Relaxed structures from a DFT study of Fe on W's site in free-standing monolayer 2H-WS2

They can include metastable forms and reference structures, such as a clean host or a free molecule. Learned potentials proposed many of the starting structures, and made any amorphous part.

A slab (FeS72W35, charge +1, net moment 3 μB), relaxed in HSE06:
108
Lattice="18.9535 0 0 -9.4768 16.4142 0 0 0 19" pbc="T T F"
S 3.164 1.82 7.949
S 6.326 1.828 7.941
S 9.475 1.828 7.941
S 12.622 1.829 7.94
S 15.775 1.825 7.948
S -1.579 4.566 7.928
S 1.579 4.563 7.933
S 4.743 4.561 7.943
S 7.899 4.566 7.942
S 11.052 4.567 7.942
S 14.206 4.569 7.941
S -3.16 7.294 7.942
S 0.001 7.291 7.944
S 3.161 7.292 7.942
S 6.321 7.301 7.942
S 9.476 7.304 7.943
S 12.632 7.303 7.941
S -4.733 10.026 7.943
S -1.576 10.025 7.942
S 1.579 10.025 7.941
S 4.736 10.028 7.942
S 7.901 10.042 7.944
S 11.054 10.041 7.943
S -6.288 12.755 7.94
S -3.142 12.757 7.941
S 0.003 12.761 7.941
S 3.15 12.76 7.942
S 6.298 12.76 7.94
S -7.831 15.485 7.949
S -4.696 15.49 7.935
S -1.568 15.5 7.941
S 1.572 15.501 7.941
S 4.707 15.494 7.932
S 0.002 1.748 8.015
S 9.475 12.803 7.956
S 7.883 15.512 7.975
W 6.337 0.003 9.502
W 9.478 0.003 9.501
W 12.621 0.002 9.5
W 4.747 2.737 9.502
W 7.9 2.741 9.501
W 11.049 2.742 9.5
W 14.2 2.743 9.5
W 1.58 2.761 9.501
W 17.336 2.772 9.5
W 0.002 5.462 9.5
W 3.16 5.468 9.501
W 6.32 5.477 9.501
W 9.476 5.48 9.501
W 12.63 5.481 9.501
W 15.793 5.47 9.5
W -4.739 8.205 9.502
W -1.58 8.203 9.501
W 1.581 8.203 9.501
W 4.74 8.205 9.501
W 7.898 8.216 9.502
W 11.055 8.217 9.502
W -6.312 10.938 9.502
W -3.151 10.937 9.502
W 0.002 10.937 9.502
W 3.155 10.938 9.501
W 6.314 10.942 9.502
W 9.479 10.961 9.502
W -7.847 13.676 9.503
W -4.713 13.67 9.503
W -1.57 13.675 9.502
W 1.575 13.676 9.501
W 4.726 13.675 9.501
W 7.851 13.694 9.502
Fe -9.247 16.392 9.501
W -6.258 16.393 9.502
W 6.255 16.411 9.501
S 0.002 1.748 10.986
S 9.474 12.803 11.048
S 7.881 15.512 11.029
S 3.164 1.821 11.053
S 6.326 1.828 11.062
S 9.475 1.828 11.061
S 12.622 1.829 11.06
S 15.775 1.826 11.053
S -1.579 4.566 11.072
S 1.579 4.563 11.068
S 4.743 4.562 11.06
S 7.899 4.566 11.06
S 11.052 4.567 11.06
S 14.207 4.568 11.06
S -3.16 7.293 11.06
S 0.001 7.291 11.058
S 3.161 7.292 11.06
S 6.321 7.3 11.061
S 9.476 7.304 11.06
S 12.632 7.302 11.061
S -4.733 10.026 11.061
S -1.575 10.024 11.062
S 1.579 10.025 11.062
S 4.735 10.028 11.06
S 7.9 10.042 11.06
S 11.054 10.041 11.061
S -6.288 12.754 11.066
S -3.142 12.757 11.064
S 0.003 12.761 11.062
S 3.15 12.761 11.061
S 6.298 12.76 11.063
S -7.834 15.486 11.054
S -4.697 15.49 11.069
S -1.567 15.501 11.062
S 1.573 15.501 11.061
S 4.707 15.494 11.069

A slab (FeS72W35, net moment 2 μB), relaxed in HSE06:
108
Lattice="18.9535 0 0 -9.4768 16.4142 0 0 0 19" pbc="T T F"
S 6.316 1.824 7.941
S 9.477 1.825 7.942
S 12.637 1.824 7.942
S 0 1.868 7.946
S -1.583 4.587 7.937
S 1.583 4.587 7.937
S 4.738 4.558 7.941
S 7.897 4.559 7.942
S 11.056 4.559 7.942
S 14.215 4.558 7.942
S -3.161 7.301 7.94
S 0 7.307 7.939
S 3.161 7.301 7.94
S 6.319 7.295 7.941
S 9.477 7.295 7.942
S 12.635 7.294 7.942
S -4.734 10.026 7.941
S -1.578 10.032 7.94
S 1.578 10.032 7.94
S 4.734 10.026 7.941
S 7.899 10.032 7.942
S 11.055 10.032 7.942
S -6.295 12.75 7.938
S 6.295 12.75 7.938
S -3.149 12.761 7.939
S 0 12.765 7.94
S 3.149 12.761 7.94
S -7.859 15.48 7.945
S -4.713 15.491 7.937
S -1.573 15.501 7.941
S 1.573 15.501 7.941
S 4.713 15.491 7.938
S 7.858 15.48 7.946
S 3.143 1.815 7.954
S 15.81 1.815 7.955
S 9.477 12.785 7.954
Fe 0 0 9.5
W 6.328 -0.001 9.5
W 9.477 0.001 9.5
W 12.625 -0.001 9.5
W 4.735 2.734 9.5
W 7.897 2.735 9.5
W 11.057 2.735 9.5
W 14.219 2.734 9.5
W -1.567 2.777 9.5
W 1.567 2.777 9.5
W -3.163 5.481 9.5
W 0 5.49 9.5
W 3.163 5.481 9.5
W 6.317 5.471 9.5
W 9.477 5.471 9.5
W 12.636 5.471 9.5
W -4.739 8.207 9.5
W -1.58 8.212 9.5
W 1.58 8.212 9.5
W 4.739 8.207 9.5
W 7.897 8.208 9.5
W 11.056 8.208 9.5
W -6.311 10.934 9.5
W -3.154 10.94 9.5
W 0 10.943 9.5
W 3.154 10.94 9.5
W 6.312 10.934 9.5
W 9.477 10.947 9.5
W -7.855 13.668 9.5
W -4.723 13.669 9.5
W -1.575 13.676 9.5
W 1.575 13.676 9.5
W 4.723 13.669 9.5
W 7.855 13.668 9.5
W -6.288 16.383 9.5
W 6.288 16.383 9.5
S 3.143 1.815 11.045
S 15.81 1.815 11.046
S 9.477 12.785 11.046
S 6.316 1.824 11.058
S 9.477 1.825 11.058
S 12.637 1.824 11.058
S 0 1.869 11.055
S -1.583 4.588 11.062
S 1.583 4.587 11.062
S 4.738 4.558 11.058
S 7.897 4.559 11.058
S 11.056 4.559 11.058
S 14.216 4.558 11.058
S -3.16 7.301 11.059
S 0 7.307 11.06
S 3.161 7.301 11.059
S 6.319 7.294 11.058
S 9.477 7.295 11.058
S 12.635 7.294 11.058
S -4.734 10.026 11.059
S -1.578 10.032 11.06
S 1.578 10.032 11.06
S 4.734 10.026 11.059
S 7.899 10.032 11.058
S 11.055 10.032 11.058
S -6.295 12.75 11.062
S 6.295 12.75 11.062
S -3.149 12.761 11.06
S 0 12.765 11.06
S 3.149 12.76 11.061
S -7.858 15.48 11.054
S -4.713 15.491 11.062
S -1.574 15.501 11.059
S 1.573 15.501 11.06
S 4.713 15.491 11.063
S 7.859 15.48 11.054

A slab (FeS72W35, net moment 2 μB), relaxed in HSE06:
108
Lattice="18.9535 0 0 -9.4768 16.4142 0 0 0 19" pbc="T T F"
S 3.176 1.825 7.936
S 6.326 1.826 7.942
S 9.477 1.827 7.941
S 12.631 1.827 7.941
S -1.577 4.567 7.934
S 1.578 4.551 7.939
S 4.742 4.565 7.942
S 7.899 4.565 7.942
S 11.055 4.565 7.942
S 14.213 4.561 7.942
S -3.159 7.294 7.942
S 0.001 7.292 7.942
S 3.158 7.29 7.941
S 6.32 7.3 7.942
S 9.477 7.304 7.942
S 12.634 7.3 7.942
S -4.734 10.029 7.942
S -1.578 10.026 7.941
S 1.577 10.025 7.941
S 4.734 10.027 7.942
S 7.9 10.043 7.942
S 11.054 10.042 7.942
S -6.297 12.761 7.939
S -3.15 12.763 7.94
S -0.002 12.762 7.941
S 3.144 12.758 7.939
S 6.292 12.76 7.937
S -4.721 15.501 7.94
S -1.576 15.501 7.94
S 1.569 15.501 7.941
S 4.704 15.49 7.933
S -0.009 1.766 7.998
S 15.796 1.818 7.951
S 9.479 12.804 7.955
S -7.883 15.507 7.967
S 7.858 15.501 7.966
W 3.188 0.016 9.5
W 6.33 -0.001 9.5
W 9.474 0.001 9.5
W 12.62 0.001 9.5
Fe 18.787 0.028 9.5
W 1.612 2.73 9.5
W 4.747 2.74 9.5
W 7.901 2.741 9.5
W 11.054 2.739 9.5
W 14.21 2.738 9.5
W -1.57 2.762 9.5
W -0.001 5.469 9.5
W 3.157 5.468 9.5
W 6.321 5.477 9.5
W 9.477 5.478 9.5
W 12.635 5.476 9.5
W 15.794 5.469 9.5
W -4.738 8.207 9.5
W -1.578 8.204 9.5
W 1.58 8.203 9.5
W 4.737 8.205 9.5
W 7.898 8.217 9.5
W 11.056 8.217 9.5
W -6.313 10.942 9.5
W -3.154 10.94 9.5
W -0.001 10.938 9.5
W 3.153 10.937 9.5
W 6.312 10.942 9.5
W 9.479 10.961 9.5
W -7.851 13.7 9.5
W -4.724 13.675 9.5
W -1.576 13.677 9.5
W 1.572 13.675 9.5
W 4.716 13.672 9.5
W 7.852 13.676 9.5
W 6.265 16.391 9.5
S -0.009 1.766 11.001
S 15.796 1.818 11.049
S 9.479 12.804 11.044
S -7.883 15.507 11.031
S 7.858 15.501 11.034
S 3.176 1.825 11.064
S 6.326 1.826 11.058
S 9.477 1.827 11.059
S 12.631 1.827 11.059
S -1.577 4.567 11.066
S 1.578 4.551 11.061
S 4.742 4.564 11.058
S 7.899 4.565 11.059
S 11.055 4.565 11.058
S 14.213 4.561 11.059
S -3.159 7.294 11.058
S 0.001 7.292 11.058
S 3.158 7.29 11.059
S 6.32 7.3 11.058
S 9.477 7.304 11.057
S 12.634 7.301 11.058
S -4.734 10.029 11.058
S -1.578 10.027 11.059
S 1.577 10.025 11.059
S 4.734 10.027 11.058
S 7.9 10.043 11.057
S 11.054 10.043 11.058
S -6.297 12.761 11.06
S -3.15 12.763 11.06
S -0.002 12.762 11.059
S 3.144 12.758 11.061
S 6.292 12.76 11.063
S -4.721 15.501 11.06
S -1.576 15.501 11.06
S 1.569 15.501 11.059
S 4.704 15.49 11.067

A slab (FeS72W35, net moment 4 μB), relaxed in HSE06:
108
Lattice="18.9535 0 0 -9.4768 16.4142 0 0 0 19" pbc="T T F"
S 6.315 1.824 7.942
S 9.472 1.826 7.941
S 12.625 1.827 7.941
S -1.587 4.591 7.933
S 1.579 4.58 7.939
S 4.735 4.555 7.942
S 7.893 4.561 7.942
S 11.05 4.563 7.942
S 14.207 4.567 7.941
S -3.16 7.301 7.94
S 0.002 7.304 7.94
S 3.161 7.298 7.941
S 6.318 7.295 7.942
S 9.474 7.298 7.942
S 12.631 7.298 7.941
S -4.727 10.021 7.939
S -1.572 10.028 7.939
S 1.581 10.03 7.939
S 4.736 10.028 7.941
S 7.899 10.036 7.942
S 11.055 10.033 7.942
S -6.278 12.735 7.938
S -3.137 12.754 7.938
S 0.006 12.762 7.939
S 3.152 12.761 7.94
S 6.3 12.756 7.939
S -7.795 15.443 7.922
S -4.691 15.483 7.938
S -1.565 15.498 7.939
S 1.573 15.5 7.94
S 4.706 15.493 7.933
S -0.014 1.846 7.968
S 3.14 1.807 7.956
S 15.785 1.829 7.951
S 9.482 12.792 7.956
S 7.871 15.503 7.968
W 9.479 0.001 9.5
W 12.621 0 9.5
W 4.732 2.73 9.5
W 7.894 2.736 9.5
W 11.048 2.739 9.5
W 14.203 2.743 9.5
W -1.606 2.79 9.5
W 1.553 2.768 9.5
W -3.167 5.484 9.5
W -0.001 5.485 9.5
W 3.161 5.477 9.5
W 6.314 5.471 9.5
W 9.472 5.474 9.5
W 12.629 5.477 9.5
W -4.738 8.205 9.5
W -1.578 8.21 9.5
W 1.581 8.21 9.5
W 4.739 8.207 9.5
W 7.896 8.21 9.5
W 11.054 8.21 9.5
W -6.304 10.925 9.5
W -3.147 10.935 9.5
W 0.005 10.94 9.5
W 3.157 10.939 9.5
W 6.313 10.938 9.5
W 9.478 10.952 9.5
W -7.836 13.653 9.5
W -4.706 13.66 9.5
W -1.567 13.672 9.5
W 1.578 13.676 9.5
W 4.726 13.673 9.5
W 7.856 13.685 9.5
Fe -9.337 16.333 9.5
W -6.265 16.374 9.5
W -3.137 16.411 9.5
W 6.258 16.409 9.5
S -0.014 1.846 11.032
S 3.14 1.807 11.044
S 15.785 1.829 11.049
S 9.482 12.792 11.044
S 7.871 15.503 11.032
S 6.315 1.824 11.058
S 9.472 1.826 11.059
S 12.625 1.827 11.059
S -1.588 4.591 11.066
S 1.579 4.58 11.061
S 4.735 4.555 11.058
S 7.894 4.561 11.058
S 11.05 4.563 11.058
S 14.207 4.567 11.059
S -3.16 7.301 11.06
S 0.002 7.304 11.06
S 3.161 7.299 11.059
S 6.318 7.295 11.058
S 9.474 7.298 11.058
S 12.631 7.298 11.059
S -4.727 10.021 11.06
S -1.572 10.028 11.061
S 1.581 10.03 11.06
S 4.736 10.028 11.059
S 7.899 10.036 11.058
S 11.055 10.033 11.058
S -6.278 12.735 11.062
S -3.137 12.754 11.062
S 0.006 12.762 11.061
S 3.152 12.761 11.06
S 6.3 12.756 11.061
S -7.795 15.443 11.078
S -4.691 15.483 11.062
S -1.565 15.498 11.06
S 1.573 15.5 11.06
S 4.707 15.493 11.066

A slab (FeS72W35, charge -1, net moment 3 μB), relaxed in r2SCAN+rVV10:
108
Lattice="19.0199 0 0 -9.5099 16.4717 0 0 0 19" pbc="T T F"
S 3.182 1.837 7.933
S 6.347 1.831 7.937
S 9.514 1.83 7.937
S 12.687 1.828 7.937
S -1.581 4.59 7.934
S 1.591 4.581 7.936
S 4.76 4.58 7.937
S 7.93 4.577 7.937
S 11.1 4.575 7.938
S 14.272 4.568 7.937
S -3.169 7.322 7.936
S 0.001 7.324 7.935
S 3.169 7.321 7.934
S 6.343 7.323 7.937
S 9.513 7.324 7.938
S 12.682 7.321 7.937
S -4.753 10.065 7.937
S -1.587 10.065 7.934
S 1.578 10.062 7.935
S 4.745 10.057 7.935
S 7.927 10.072 7.937
S 11.093 10.074 7.937
S -6.325 12.806 7.934
S -3.167 12.81 7.935
S -0.007 12.807 7.935
S 3.151 12.8 7.933
S 6.309 12.788 7.935
S 4.721 15.54 7.935
S 7.847 15.509 7.922
S -4.748 15.558 7.936
S -1.586 15.555 7.934
S 1.573 15.552 7.935
S 0.005 1.835 7.954
S 15.878 1.811 7.952
S 9.508 12.842 7.952
S -7.92 15.557 7.956
W 3.189 0.022 9.499
W 4.762 2.749 9.499
W 7.931 2.747 9.499
W 11.101 2.743 9.499
W 14.277 2.737 9.499
W -1.546 2.769 9.499
W 1.612 2.752 9.499
W -3.168 5.494 9.499
W 0.003 5.499 9.499
W 3.172 5.497 9.499
W 6.345 5.494 9.499
W 9.515 5.492 9.499
W 12.686 5.489 9.499
W -4.753 8.236 9.499
W -1.584 8.238 9.499
W 1.584 8.236 9.499
W 4.752 8.232 9.499
W 7.927 8.24 9.499
W 11.098 8.24 9.499
W -6.336 10.98 9.499
W -3.167 10.98 9.499
W -0.005 10.978 9.499
W 3.159 10.974 9.499
W 6.328 10.968 9.499
W 9.509 10.993 9.499
W -7.884 13.746 9.5
W -4.747 13.724 9.499
W -1.586 13.725 9.499
W 1.574 13.72 9.499
W 4.728 13.709 9.499
W 7.872 13.72 9.5
W 6.31 16.429 9.499
Fe 9.425 16.428 9.501
W -3.164 16.469 9.499
W -0.004 16.469 9.499
W 3.154 16.466 9.499
S 0.004 1.836 11.045
S 15.877 1.811 11.046
S 9.508 12.842 11.047
S -7.92 15.557 11.043
S 3.182 1.837 11.066
S 6.347 1.832 11.061
S 9.514 1.83 11.061
S 12.687 1.828 11.061
S -1.581 4.59 11.064
S 1.591 4.582 11.062
S 4.76 4.58 11.061
S 7.93 4.577 11.061
S 11.1 4.575 11.06
S 14.272 4.568 11.06
S -3.169 7.322 11.061
S 0.001 7.324 11.063
S 3.169 7.321 11.063
S 6.343 7.323 11.061
S 9.513 7.324 11.06
S 12.682 7.321 11.061
S -4.752 10.065 11.061
S -1.587 10.065 11.063
S 1.578 10.062 11.063
S 4.745 10.057 11.063
S 7.927 10.072 11.061
S 11.093 10.074 11.061
S -6.324 12.806 11.065
S -3.166 12.809 11.063
S -0.007 12.807 11.063
S 3.151 12.8 11.065
S 6.308 12.788 11.064
S 4.721 15.54 11.063
S 7.847 15.51 11.078
S -4.748 15.558 11.062
S -1.586 15.555 11.063
S 1.573 15.551 11.062

A slab (FeS72W35, charge -1, net moment 3 μB), relaxed in r2SCAN+rVV10:
108
Lattice="19.0199 0 0 -9.5099 16.4717 0 0 0 19" pbc="T T F"
S 3.198 1.849 7.933
S 6.354 1.834 7.939
S 9.522 1.829 7.938
S 12.698 1.824 7.938
S -1.568 4.587 7.933
S 1.597 4.6 7.925
S 4.767 4.588 7.937
S 7.937 4.577 7.938
S 11.109 4.572 7.939
S 14.282 4.562 7.939
S -3.168 7.322 7.939
S 0.001 7.331 7.936
S 3.172 7.328 7.935
S 6.345 7.323 7.938
S 9.518 7.32 7.938
S 12.688 7.317 7.938
S -4.761 10.073 7.938
S -1.592 10.07 7.937
S 1.577 10.067 7.936
S 4.745 10.059 7.934
S 7.922 10.061 7.938
S 11.097 10.066 7.939
S -6.354 12.831 7.935
S -3.18 12.817 7.939
S -0.011 12.811 7.936
S 3.154 12.801 7.934
S 6.316 12.786 7.93
S 9.502 12.805 7.936
S 4.734 15.535 7.935
S -4.766 15.564 7.933
S -1.591 15.559 7.937
S 1.578 15.551 7.937
S 0.036 1.824 7.98
S 15.894 1.799 7.953
S 7.894 15.516 7.954
S -7.997 15.615 7.996
W 3.19 0.035 9.5
W 6.336 0 9.5
W 9.508 -0.002 9.5
Fe 0.041 0.115 9.501
W 7.939 2.747 9.5
W 11.111 2.74 9.5
W 14.29 2.73 9.5
W -1.539 2.771 9.5
W 1.64 2.791 9.5
W 4.773 2.759 9.5
W -3.159 5.489 9.5
W 0.011 5.505 9.5
W 3.176 5.505 9.5
W 6.351 5.496 9.5
W 9.522 5.49 9.5
W 12.696 5.485 9.5
W -4.753 8.239 9.5
W -1.585 8.242 9.5
W 1.585 8.241 9.5
W 4.754 8.236 9.5
W 7.93 8.234 9.5
W 11.103 8.234 9.5
W -6.343 10.995 9.5
W -3.176 10.985 9.5
W -0.008 10.983 9.5
W 3.161 10.975 9.5
W 6.325 10.968 9.5
W 9.507 10.978 9.5
W -4.766 13.737 9.5
W -1.592 13.729 9.5
W 1.574 13.72 9.5
W 4.736 13.707 9.499
W 7.902 13.678 9.499
W 11.073 13.718 9.5
W 6.332 16.409 9.499
W 3.164 16.463 9.499
S 0.035 1.825 11.022
S 15.893 1.798 11.046
S 7.895 15.517 11.043
S -7.996 15.616 11.003
S 3.198 1.849 11.067
S 6.354 1.834 11.061
S 9.522 1.829 11.062
S 12.699 1.823 11.061
S -1.568 4.587 11.067
S 1.597 4.6 11.075
S 4.767 4.588 11.063
S 7.937 4.577 11.062
S 11.109 4.571 11.061
S 14.282 4.562 11.061
S -3.168 7.322 11.061
S 0.001 7.331 11.064
S 3.172 7.328 11.065
S 6.345 7.323 11.062
S 9.518 7.32 11.062
S 12.688 7.317 11.062
S -4.761 10.073 11.062
S -1.592 10.07 11.063
S 1.577 10.067 11.063
S 4.745 10.06 11.065
S 7.922 10.061 11.062
S 11.097 10.067 11.061
S -6.354 12.831 11.065
S -3.18 12.817 11.061
S -0.01 12.811 11.063
S 3.154 12.801 11.064
S 6.316 12.787 11.069
S 9.501 12.805 11.063
S 4.734 15.535 11.063
S -4.766 15.564 11.067
S -1.591 15.559 11.062
S 1.578 15.551 11.062

A slab (FeS72W35, charge -1, net moment 5 μB), relaxed in r2SCAN+rVV10:
108
Lattice="19.0199 0 0 -9.5099 16.4717 0 0 0 19" pbc="T T F"
S 3.175 1.827 7.937
S 6.347 1.83 7.936
S 9.51 1.832 7.936
S 12.675 1.831 7.937
S -1.588 4.606 7.928
S 1.587 4.575 7.94
S 4.758 4.576 7.937
S 7.927 4.579 7.936
S 11.095 4.579 7.937
S 14.263 4.578 7.937
S -3.169 7.326 7.936
S 0.004 7.325 7.934
S 3.171 7.32 7.934
S 6.343 7.324 7.936
S 9.511 7.327 7.936
S 12.68 7.325 7.936
S -4.745 10.061 7.934
S -1.579 10.062 7.933
S 1.585 10.061 7.934
S 4.751 10.062 7.934
S 7.929 10.077 7.937
S 11.096 10.074 7.936
S -6.307 12.792 7.935
S -3.152 12.801 7.933
S 0.002 12.804 7.934
S 3.157 12.8 7.934
S 6.32 12.802 7.937
S 9.513 12.844 7.949
S -7.846 15.524 7.934
S -4.715 15.546 7.932
S 4.706 15.538 7.923
S -1.573 15.551 7.932
S 1.573 15.551 7.934
S -0.017 1.844 7.962
S 15.856 1.826 7.955
S 7.865 15.553 7.958
W 1.596 2.744 9.499
W 4.76 2.743 9.498
W 7.928 2.748 9.498
W 11.093 2.747 9.499
W 14.26 2.747 9.5
W -1.585 2.802 9.5
W -3.172 5.501 9.499
W 0 5.501 9.499
W 3.171 5.495 9.498
W 6.343 5.494 9.497
W 9.51 5.496 9.498
W 12.68 5.496 9.499
W -4.752 8.237 9.499
W -1.581 8.238 9.499
W 1.588 8.236 9.498
W 4.754 8.235 9.498
W 7.926 8.244 9.498
W 11.096 8.243 9.498
W -6.326 10.971 9.499
W -3.159 10.975 9.499
W 0.003 10.976 9.498
W 3.165 10.974 9.498
W 6.333 10.976 9.498
W 9.514 10.997 9.499
W -7.869 13.725 9.499
W -4.726 13.714 9.499
W -1.575 13.72 9.498
W 1.578 13.719 9.499
W 4.731 13.717 9.499
W 7.887 13.734 9.5
Fe -9.404 16.362 9.5
W 6.257 16.444 9.5
W -6.285 16.469 9.499
W -3.147 16.466 9.498
W -0.001 16.47 9.499
W 3.148 16.466 9.5
S -0.017 1.846 11.038
S 15.856 1.826 11.045
S 9.513 12.843 11.049
S 7.867 15.553 11.041
S 3.176 1.827 11.06
S 6.347 1.83 11.06
S 9.51 1.832 11.061
S 12.674 1.831 11.062
S -1.587 4.607 11.072
S 1.588 4.576 11.057
S 4.758 4.576 11.059
S 7.926 4.579 11.06
S 11.094 4.579 11.06
S 14.262 4.579 11.062
S -3.169 7.326 11.062
S 0.005 7.326 11.063
S 3.172 7.32 11.062
S 6.343 7.324 11.059
S 9.51 7.327 11.059
S 12.679 7.325 11.061
S -4.745 10.061 11.063
S -1.579 10.062 11.064
S 1.585 10.061 11.063
S 4.751 10.061 11.062
S 7.929 10.076 11.059
S 11.096 10.074 11.061
S -6.306 12.791 11.063
S -3.152 12.801 11.064
S 0.002 12.803 11.064
S 3.157 12.799 11.064
S 6.32 12.801 11.061
S -7.844 15.524 11.065
S -4.714 15.546 11.065
S 4.705 15.538 11.077
S -1.574 15.551 11.064
S 1.572 15.551 11.064

A slab (FeS72W35, charge -1, net moment 3 μB), relaxed in HSE06:
108
Lattice="18.9535 0 0 -9.4768 16.4142 0 0 0 19" pbc="T T F"
S 3.176 1.833 7.938
S 6.327 1.826 7.943
S 9.481 1.825 7.943
S 12.642 1.823 7.943
S -1.576 4.581 7.938
S 1.588 4.568 7.942
S 4.745 4.566 7.943
S 7.903 4.563 7.943
S 11.061 4.56 7.943
S 14.221 4.555 7.942
S -3.158 7.299 7.942
S 0.002 7.301 7.94
S 3.159 7.297 7.94
S 6.321 7.298 7.943
S 9.48 7.299 7.943
S 12.638 7.296 7.942
S -4.735 10.03 7.942
S -1.58 10.03 7.94
S 1.573 10.027 7.94
S 4.728 10.022 7.941
S 7.9 10.037 7.943
S 11.055 10.038 7.943
S 6.282 12.741 7.937
S -6.297 12.758 7.938
S -3.153 12.765 7.941
S -0.006 12.763 7.94
S 3.138 12.755 7.938
S -4.727 15.505 7.942
S -1.579 15.501 7.94
S 1.566 15.498 7.94
S 4.698 15.484 7.937
S 7.815 15.454 7.932
S 0.004 1.843 7.955
S 15.821 1.807 7.959
S 9.475 12.797 7.96
S -7.878 15.496 7.956
W 3.185 0.026 9.501
W 9.473 -0.001 9.5
W 1.615 2.745 9.5
W 4.749 2.742 9.501
W 7.905 2.739 9.5
W 11.062 2.735 9.5
W 14.225 2.731 9.5
W -1.544 2.772 9.5
W -3.158 5.477 9.5
W 0.003 5.482 9.5
W 3.162 5.481 9.5
W 6.324 5.476 9.5
W 9.482 5.474 9.5
W 12.641 5.471 9.5
W -4.737 8.208 9.5
W -1.578 8.211 9.5
W 1.579 8.208 9.5
W 4.736 8.204 9.5
W 7.899 8.212 9.5
W 11.059 8.212 9.5
W -6.312 10.94 9.5
W -3.155 10.942 9.5
W -0.004 10.94 9.5
W 3.148 10.936 9.5
W 6.305 10.929 9.5
W 9.477 10.954 9.5
W -7.847 13.691 9.5
W -4.727 13.675 9.5
W -1.578 13.678 9.5
W 1.568 13.673 9.5
W 4.709 13.661 9.5
W 7.836 13.661 9.5
W -3.15 16.412 9.5
W 3.141 16.409 9.5
W 6.272 16.37 9.5
Fe 9.421 16.382 9.5
S 0.004 1.843 11.044
S 15.82 1.807 11.04
S 9.475 12.797 11.041
S -7.879 15.496 11.045
S 3.175 1.833 11.063
S 6.327 1.826 11.058
S 9.481 1.825 11.058
S 12.642 1.823 11.057
S -1.576 4.581 11.062
S 1.587 4.568 11.059
S 4.745 4.567 11.058
S 7.903 4.563 11.058
S 11.061 4.56 11.057
S 14.221 4.555 11.057
S -3.158 7.299 11.058
S 0.002 7.301 11.059
S 3.159 7.297 11.06
S 6.321 7.298 11.058
S 9.48 7.299 11.057
S 12.638 7.296 11.057
S -4.734 10.03 11.058
S -1.58 10.03 11.06
S 1.573 10.028 11.06
S 4.728 10.022 11.059
S 7.899 10.037 11.057
S 11.055 10.038 11.058
S 6.281 12.741 11.063
S -6.297 12.758 11.063
S -3.153 12.765 11.06
S -0.006 12.763 11.06
S 3.138 12.755 11.061
S -4.727 15.505 11.059
S -1.578 15.501 11.06
S 1.567 15.498 11.059
S 4.698 15.484 11.063
S 7.815 15.454 11.068

A slab (FeS72W35, charge -1, net moment 3 μB), relaxed in HSE06:
108
Lattice="18.9535 0 0 -9.4768 16.4142 0 0 0 19" pbc="T T F"
S 6.312 1.821 7.942
S 9.478 1.821 7.941
S 12.644 1.821 7.942
S 0.001 1.919 7.932
S -1.582 4.604 7.936
S 1.585 4.603 7.937
S 4.736 4.554 7.942
S 7.897 4.555 7.942
S 11.059 4.555 7.942
S 14.221 4.554 7.942
S -3.16 7.308 7.94
S 0.001 7.319 7.937
S 3.163 7.308 7.939
S 6.318 7.291 7.941
S 9.478 7.289 7.941
S 12.638 7.291 7.942
S -4.736 10.031 7.939
S -1.578 10.038 7.939
S 1.581 10.038 7.939
S 4.739 10.031 7.939
S 7.896 10.022 7.942
S 11.06 10.022 7.943
S 9.478 12.748 7.938
S -6.313 12.756 7.942
S -3.154 12.762 7.94
S 0.002 12.767 7.939
S 3.157 12.763 7.94
S 6.317 12.756 7.942
S -4.72 15.488 7.938
S -1.575 15.499 7.941
S 1.578 15.5 7.941
S 4.723 15.488 7.937
S 3.132 1.809 7.96
S 15.824 1.809 7.96
S -7.881 15.489 7.957
S 7.884 15.489 7.956
Fe 0.002 0.063 9.501
W 4.731 2.729 9.499
W 7.896 2.731 9.499
W 11.06 2.731 9.499
W 14.226 2.73 9.499
W -1.563 2.798 9.5
W 1.566 2.797 9.5
W -3.162 5.489 9.499
W 0.001 5.505 9.499
W 3.165 5.489 9.499
W 6.316 5.467 9.499
W 9.478 5.466 9.499
W 12.64 5.467 9.499
W -4.738 8.211 9.499
W -1.579 8.22 9.499
W 1.582 8.22 9.499
W 4.741 8.211 9.499
W 7.898 8.199 9.499
W 11.058 8.199 9.499
W -6.31 10.936 9.5
W -3.156 10.942 9.499
W 0.002 10.947 9.499
W 3.159 10.942 9.499
W 6.313 10.936 9.5
W 9.478 10.931 9.5
W 7.908 13.643 9.501
W 11.049 13.643 9.501
W -4.728 13.67 9.5
W -1.576 13.675 9.499
W 1.579 13.675 9.499
W 4.732 13.671 9.5
W -6.302 16.365 9.501
W -3.153 16.41 9.5
W 0.002 16.412 9.499
W 3.156 16.41 9.499
W 6.305 16.365 9.5
S 3.133 1.81 11.04
S 15.824 1.81 11.04
S -7.88 15.489 11.046
S 7.883 15.489 11.046
S 6.312 1.821 11.057
S 9.478 1.821 11.056
S 12.644 1.821 11.057
S 0.001 1.919 11.068
S -1.582 4.604 11.062
S 1.585 4.604 11.062
S 4.736 4.555 11.056
S 7.897 4.555 11.055
S 11.059 4.555 11.055
S 14.22 4.555 11.056
S -3.16 7.309 11.058
S 0.002 7.319 11.06
S 3.163 7.308 11.058
S 6.318 7.29 11.056
S 9.478 7.288 11.057
S 12.638 7.29 11.057
S -4.735 10.03 11.06
S -1.577 10.038 11.059
S 1.581 10.038 11.058
S 4.738 10.03 11.059
S 7.896 10.021 11.057
S 11.06 10.021 11.057
S 9.478 12.747 11.063
S -6.313 12.755 11.059
S -3.153 12.762 11.059
S 0.002 12.767 11.059
S 3.156 12.762 11.059
S 6.316 12.755 11.058
S -4.719 15.488 11.062
S -1.575 15.499 11.057
S 1.578 15.499 11.057
S 4.722 15.488 11.062
